Relaxed surfaces of Hg4ZnSe5 (R3m)

Miller indices refer to the conventional cell with roughly a = 4.3 Å, c = 53.1 Å. A slab's termination, or an adsorbate's site, needn't be the most stable one. Unless it was free, the lattice is the bulk crystal's, which may come from another functional.

A (11-20) slab (20 Hg, 25 Se and 5 Zn atoms), relaxed in r2SCAN:
50
Lattice="7.428 0 0 2.476 17.6527 0 0 0 22.7172" pbc="T T F"
Se 7.442 2.693 6.808
Se 2.491 9.326 6.838
Se 7.413 13.062 6.76
Se 4.943 16.67 6.775
Se 4.874 6.318 7.28
Hg 0.247 0.207 7.515
Hg 7.746 10.596 7.485
Hg 5.163 14.192 7.519
Hg 5.239 3.777 7.645
Zn 2.692 7.165 7.852
Hg 3.649 10.259 9.016
Hg 8.552 13.916 8.972
Hg 6.046 17.453 9.038
Hg 1.129 3.505 9.074
Se 3.599 2.502 9.237
Se 3.621 12.951 9.211
Se 8.59 16.605 9.195
Zn 6.086 6.989 9.295
Se 6.175 9.444 9.256
Se 1.094 6.204 9.37
Se 7.363 2.619 11.359
Hg 4.849 3.569 11.359
Se 4.847 6.256 11.359
Zn 2.391 6.973 11.359
Se 2.5 9.431 11.359
Hg 7.475 10.496 11.359
Se 7.447 13.138 11.359
Hg 4.899 13.945 11.359
Se 4.903 16.624 11.359
Hg 9.834 17.608 11.359
Se 1.094 6.204 13.347
Zn 6.086 6.989 13.423
Se 3.599 2.502 13.48
Se 6.175 9.444 13.461
Se 3.621 12.951 13.507
Se 8.59 16.605 13.522
Hg 1.129 3.505 13.643
Hg 3.649 10.259 13.701
Hg 8.552 13.916 13.746
Hg 6.046 17.453 13.679
Zn 2.692 7.165 14.865
Hg 5.239 3.777 15.072
Hg 0.247 0.207 15.203
Hg 7.746 10.596 15.232
Hg 5.163 14.192 15.198
Se 4.874 6.318 15.437
Se 7.442 2.693 15.909
Se 2.491 9.326 15.879
Se 4.943 16.67 15.942
Se 7.413 13.062 15.957

A (0 1 -1 20) slab (20 Hg, 25 Se and 5 Zn atoms), relaxed in r2SCAN with the first 10 atoms held:
50
Lattice="4.2886 0 0 0 30.4086 0 0 0 23.1069" pbc="T T F"
Se 0 19.913 11.382
Se 0 1.779 11.538
Zn 2.144 15.468 11.546
Hg 2.144 21.484 11.453
Se 0 26.047 11.456
Hg 2.144 27.623 11.533
Hg 2.144 3.356 11.617
Se 0 7.92 11.622
Hg 2.144 9.503 11.709
Se 0 14.075 11.725
Se 0 1.867 6.928
Se 0 26.042 6.929
Se 0 7.922 6.959
Se 0 13.939 7.048
Se 0 19.774 7.443
Hg 2.144 27.282 7.715
Hg 2.144 3.103 7.755
Hg 2.144 9.173 7.754
Hg 2.144 15.169 7.811
Zn 2.144 20.85 7.971
Hg 0 0.437 9.113
Hg 0 24.565 9.111
Hg 0 6.628 9.238
Se 2.144 22.936 9.193
Hg 0 12.681 9.385
Zn 0 18.387 9.443
Se 2.144 29.259 9.399
Se 2.144 5.01 9.502
Se 2.144 11.069 9.512
Se 2.144 17.045 9.632
Se 2.144 16.917 13.536
Se 2.144 23.042 13.59
Se 2.144 11.285 13.696
Hg 0 18.539 13.714
Se 2.144 29.193 13.689
Se 2.144 4.984 13.797
Zn 0 12.607 13.759
Hg 0 24.673 13.786
Hg 0 0.412 13.88
Hg 0 6.589 14.033
Zn 2.144 9.411 15.2
Hg 2.144 14.97 15.252
Hg 2.144 21.063 15.279
Hg 2.144 2.979 15.44
Hg 2.144 27.207 15.357
Se 0 8.439 15.894
Se 0 13.687 15.943
Se 0 19.806 16.026
Se 0 25.93 16.095
Se 0 1.698 16.173

A (11-23) slab (20 Hg, 25 Se and 5 Zn atoms), relaxed in r2SCAN with the first 18 atoms held:
50
Lattice="7.428 0 0 -1.238 17.7825 0 0 0 24.4632" pbc="T T F"
Se 6.19 8.571 10.453
Hg 3.714 9.533 10.57
Se 3.714 12.165 10.889
Hg 1.238 13.136 11.007
Se 1.238 15.771 11.327
Hg 6.19 16.743 11.445
Se 0 1.595 11.765
Hg 4.952 2.577 11.885
Se 4.952 5.225 12.206
Zn 2.476 5.883 12.286
Se 2.476 8.312 12.581
Hg 0 9.274 12.698
Se 0 11.906 13.018
Hg 4.952 12.877 13.136
Se 4.952 15.512 13.456
Hg 2.476 16.485 13.574
Se 3.714 1.337 13.894
Hg 1.238 2.319 14.013
Se 0.782 15.878 6.957
Hg 0.845 0.218 7.26
Se 0.097 2.591 7.31
Se 4.969 5.675 8.165
Se 2.654 8.807 8.214
Hg 5.165 3.084 8.404
Se 0.213 12.485 8.597
Hg 2.473 16.254 8.769
Zn 2.832 6.524 8.871
Hg 0.466 9.956 8.966
Se 5 16.103 9.109
Hg 5.446 13.574 9.353
Hg 1.387 2.717 9.648
Se 3.703 1.486 9.742
Se 1.207 5.378 10.239
Zn 6.196 6.128 10.212
Se 1.182 4.994 14.215
Zn 6.146 5.714 14.361
Se 6.249 8.146 14.799
Hg 3.658 8.866 14.887
Se 3.438 11.605 15.033
Hg 0.907 13.065 15.21
Hg -0.9 16.628 15.23
Hg 5.4 2.326 15.626
Zn 2.812 5.687 15.831
Se 1.367 15.47 15.866
Se 0.191 1.213 16.254
Se 4.985 4.801 16.302
Hg 5.403 11.599 16.493
Hg 0.567 9.059 16.594
Se 2.691 7.724 17.097
Se 0.189 11.479 17.509

A (11-26) slab (20 Hg, 25 Se and 5 Zn atoms), relaxed in r2SCAN with the first 18 atoms held:
50
Lattice="7.428 0 0 2.476 18.1662 0 0 0 24.3009" pbc="T T F"
Se 4.952 16.197 10.38
Hg 2.476 17.149 10.611
Se 6.19 8.643 10.751
Hg 3.714 9.585 10.98
Se 7.428 1.562 11.237
Hg 4.952 2.523 11.471
Se 3.714 12.161 11.606
Hg 8.666 13.112 11.837
Se 4.952 5.115 12.101
Zn 2.476 5.758 12.257
Se 8.666 15.691 12.463
Hg 6.19 16.643 12.695
Se 2.476 8.136 12.835
Hg 7.428 9.078 13.064
Se 3.714 1.055 13.321
Hg 1.238 2.017 13.555
Se 7.428 11.655 13.689
Hg 4.952 12.605 13.92
Se 7.294 2.328 6.78
Se 3.253 12.714 7.332
Hg 5.775 4.057 7.587
Hg 2.09 14.798 7.881
Se 8.871 17.178 8.126
Se 4.931 6.308 8.222
Se 2.605 9.085 8.583
Hg 1.266 2.454 8.872
Zn 2.677 6.745 9.038
Se 3.829 2.208 9.079
Hg 4.962 12.982 9.127
Hg 6.532 17.777 9.138
Hg 7.93 10.267 9.41
Se 7.476 12.812 9.467
Se 1.182 5.326 10.206
Zn 6.285 6.242 10.275
Se 1.236 4.671 14.14
Zn 6.133 5.342 14.235
Se 4.699 15.236 14.497
Hg 9.566 16.609 14.746
Se 5.971 7.745 14.882
Hg 5.374 1.868 15.14
Hg 3.371 8.996 15.154
Hg 9.1 12.489 15.534
Se 0.185 0.729 15.736
Zn 2.946 5.205 15.765
Hg 6.665 15.065 15.937
Se 3.902 11.305 16.103
Se 5.085 4.244 16.15
Hg 7.91 7.497 16.353
Se 8.896 14.768 16.858
Se 2.731 7.135 17.222
